Relaxed structures: Mg(0001) on LaOCl(001) (matlockite structure)

The metal film is strained to fit the substrate, and the learned potential PET-MAD placed it. DFT then relaxed the substrate's upper half and the film's two nearest planes, with the rest of the film rigid.

The interface (20 Cl, 20 La, 36 Mg and 20 O atoms), relaxed in r2SCAN+rVV10:
96
Lattice="4.1015 4.1015 0 -8.203 12.3046 0 0 0 33.8833" pbc="T T F"
Cl -2.052 4.1 5.5
Cl 2.05 4.1 5.5
Cl -2.052 8.202 5.5
Cl -6.153 12.303 5.5
Cl -2.052 12.303 5.5
La -0.002 2.05 6.896
La -0.001 6.151 6.896
La -4.103 10.253 6.896
La -0.002 10.253 6.896
La -4.103 14.354 6.896
O 2.049 2.05 8.108
O -0.002 4.1 8.108
O 4.1 4.1 8.108
O -2.053 6.151 8.108
O 2.049 6.151 8.108
O -4.103 8.202 8.108
O -0.002 8.202 8.108
O -6.154 10.253 8.108
O -2.052 10.253 8.108
O -4.103 12.303 8.108
La -2.052 4.1 9.319
La 2.049 4.1 9.319
La -2.052 8.202 9.319
La -6.154 12.303 9.319
La -2.052 12.303 9.319
Cl 0 2.051 10.651
Cl -4.101 6.152 10.651
Cl 0 6.152 10.651
Cl -4.101 10.254 10.651
Cl -4.101 14.355 10.651
Cl -2.052 4.101 12.473
Cl 2.053 4.098 12.474
Cl -2.049 8.199 12.473
Cl -6.153 12.303 12.475
Cl -2.052 12.304 12.473
La 0 2.047 13.811
La 0.002 6.147 13.818
La -4.101 10.248 13.809
La 0 10.25 13.821
La -4.101 14.351 13.828
O 0.002 0.001 15.032
O 2.046 2.046 15.03
O 0.001 4.094 15.025
O -2.048 6.148 15.03
O 2.055 6.149 15.025
O -4.098 8.202 15.026
O 0.002 8.197 15.03
O -6.145 10.249 15.03
O -2.054 10.248 15.024
O -4.101 12.292 15.028
La -2.048 4.097 16.246
La 2.049 4.099 16.247
La -2.049 8.199 16.245
La -6.151 12.3 16.244
La -2.048 12.297 16.246
Cl -0.017 2.071 17.626
Cl 0.031 6.121 17.59
Cl -4.082 10.237 17.63
Cl -0.02 10.27 17.574
Cl -4.097 14.336 17.557
Mg -0.238 2.359 20.522
Mg -3.895 10.114 20.505
Mg 0.658 5.55 20.61
Mg -0.71 11.013 20.643
Mg 2.911 3.277 20.735
Mg -2.977 13.27 20.722
Mg -2.523 4.601 20.769
Mg -1.653 7.827 20.775
Mg -6.191 12.36 20.788
Mg -0.643 4.208 23.238
Mg 2.528 5.16 23.232
Mg -5.198 8.788 23.233
Mg -2.052 9.707 23.242
Mg 1.58 1.932 23.254
Mg -2.981 6.47 23.265
Mg 0.22 7.374 23.261
Mg -4.316 11.936 23.251
Mg -3.437 15.121 23.271
Mg -0.257 2.344 25.822
Mg 2.933 3.255 25.822
Mg -2.535 4.623 25.822
Mg 0.655 5.534 25.822
Mg -1.624 7.813 25.822
Mg -3.902 10.091 25.822
Mg -0.712 11.003 25.822
Mg -6.181 12.37 25.822
Mg -2.991 13.281 25.822
Mg 1.566 1.888 28.385
Mg -0.712 4.167 28.385
Mg 2.478 5.078 28.385
Mg -2.991 6.446 28.385
Mg 0.199 7.357 28.385
Mg -5.27 8.724 28.385
Mg -2.08 9.636 28.385
Mg -4.358 11.914 28.385
Mg -3.447 15.104 28.385

The substrate's slab alone (20 Cl, 20 La and 20 O atoms), relaxed in r2SCAN+rVV10:
60
Lattice="4.1015 4.1015 0 -8.203 12.3046 0 0 0 33.8833" pbc="T T F"
Cl -2.052 4.1 5.5
Cl 2.05 4.1 5.5
Cl -2.052 8.202 5.5
Cl -6.153 12.303 5.5
Cl -2.052 12.303 5.5
La -0.002 2.05 6.896
La -0.001 6.151 6.896
La -4.103 10.253 6.896
La -0.002 10.253 6.896
La -4.103 14.354 6.896
O 2.049 2.05 8.108
O -0.002 4.1 8.108
O 4.1 4.1 8.108
O -2.053 6.151 8.108
O 2.049 6.151 8.108
O -4.103 8.202 8.108
O -0.002 8.202 8.108
O -6.154 10.253 8.108
O -2.052 10.253 8.108
O -4.103 12.303 8.108
La -2.052 4.1 9.319
La 2.049 4.1 9.319
La -2.052 8.202 9.319
La -6.154 12.303 9.319
La -2.052 12.303 9.319
Cl 0 2.051 10.651
Cl -4.101 6.152 10.651
Cl 0 6.152 10.651
Cl -4.101 10.254 10.651
Cl -4.101 14.355 10.651
Cl -2.051 4.101 12.461
Cl 2.051 4.101 12.461
Cl -2.051 8.203 12.461
Cl -6.152 12.305 12.461
Cl -2.051 12.305 12.461
La -0.002 2.05 13.79
La -0.001 6.152 13.79
La -4.103 10.253 13.79
La -0.002 10.253 13.79
La -4.103 14.355 13.79
O 2.049 2.05 15
O -0.002 4.101 15
O 4.1 4.101 15
O -2.053 6.151 15
O 2.049 6.151 15
O -4.103 8.202 15
O -0.002 8.202 15
O -6.154 10.253 15
O -2.053 10.253 15
O -4.103 12.304 15
La -2.052 4.101 16.211
La 2.049 4.101 16.211
La -2.052 8.202 16.211
La -6.154 12.304 16.211
La -2.052 12.304 16.211
Cl -0.001 2.05 17.608
Cl -0.001 6.151 17.608
Cl -4.103 10.253 17.608
Cl -0.001 10.253 17.608
Cl -4.103 14.354 17.608

The strained film alone (36 Mg atoms), relaxed in r2SCAN+rVV10:
36
Lattice="4.1015 4.1015 0 -8.203 12.3046 0 0 0 33.8833" pbc="T T F"
Mg -0.428 2.19 19.881
Mg 2.762 3.101 19.881
Mg -2.707 4.469 19.881
Mg 0.483 5.38 19.881
Mg -1.795 7.659 19.881
Mg -4.074 9.937 19.881
Mg -0.884 10.849 19.881
Mg -6.353 12.216 19.881
Mg -3.163 13.127 19.881
Mg 1.418 1.757 22.445
Mg -0.861 4.035 22.445
Mg 2.329 4.947 22.445
Mg -3.14 6.314 22.445
Mg 0.051 7.225 22.445
Mg -5.418 8.592 22.445
Mg -2.228 9.504 22.445
Mg -4.507 11.782 22.445
Mg -3.595 14.973 22.445
Mg -0.423 2.194 25.012
Mg 2.767 3.106 25.012
Mg -2.702 4.473 25.012
Mg 0.488 5.384 25.012
Mg -1.79 7.663 25.012
Mg -4.069 9.942 25.012
Mg -0.879 10.853 25.012
Mg -6.348 12.22 25.012
Mg -3.158 13.132 25.012
Mg 1.4 1.739 27.574
Mg -0.879 4.017 27.574
Mg 2.311 4.929 27.574
Mg -3.158 6.296 27.574
Mg 0.032 7.207 27.574
Mg -5.436 8.574 27.574
Mg -2.246 9.486 27.574
Mg -4.525 11.764 27.574
Mg -3.613 14.955 27.574
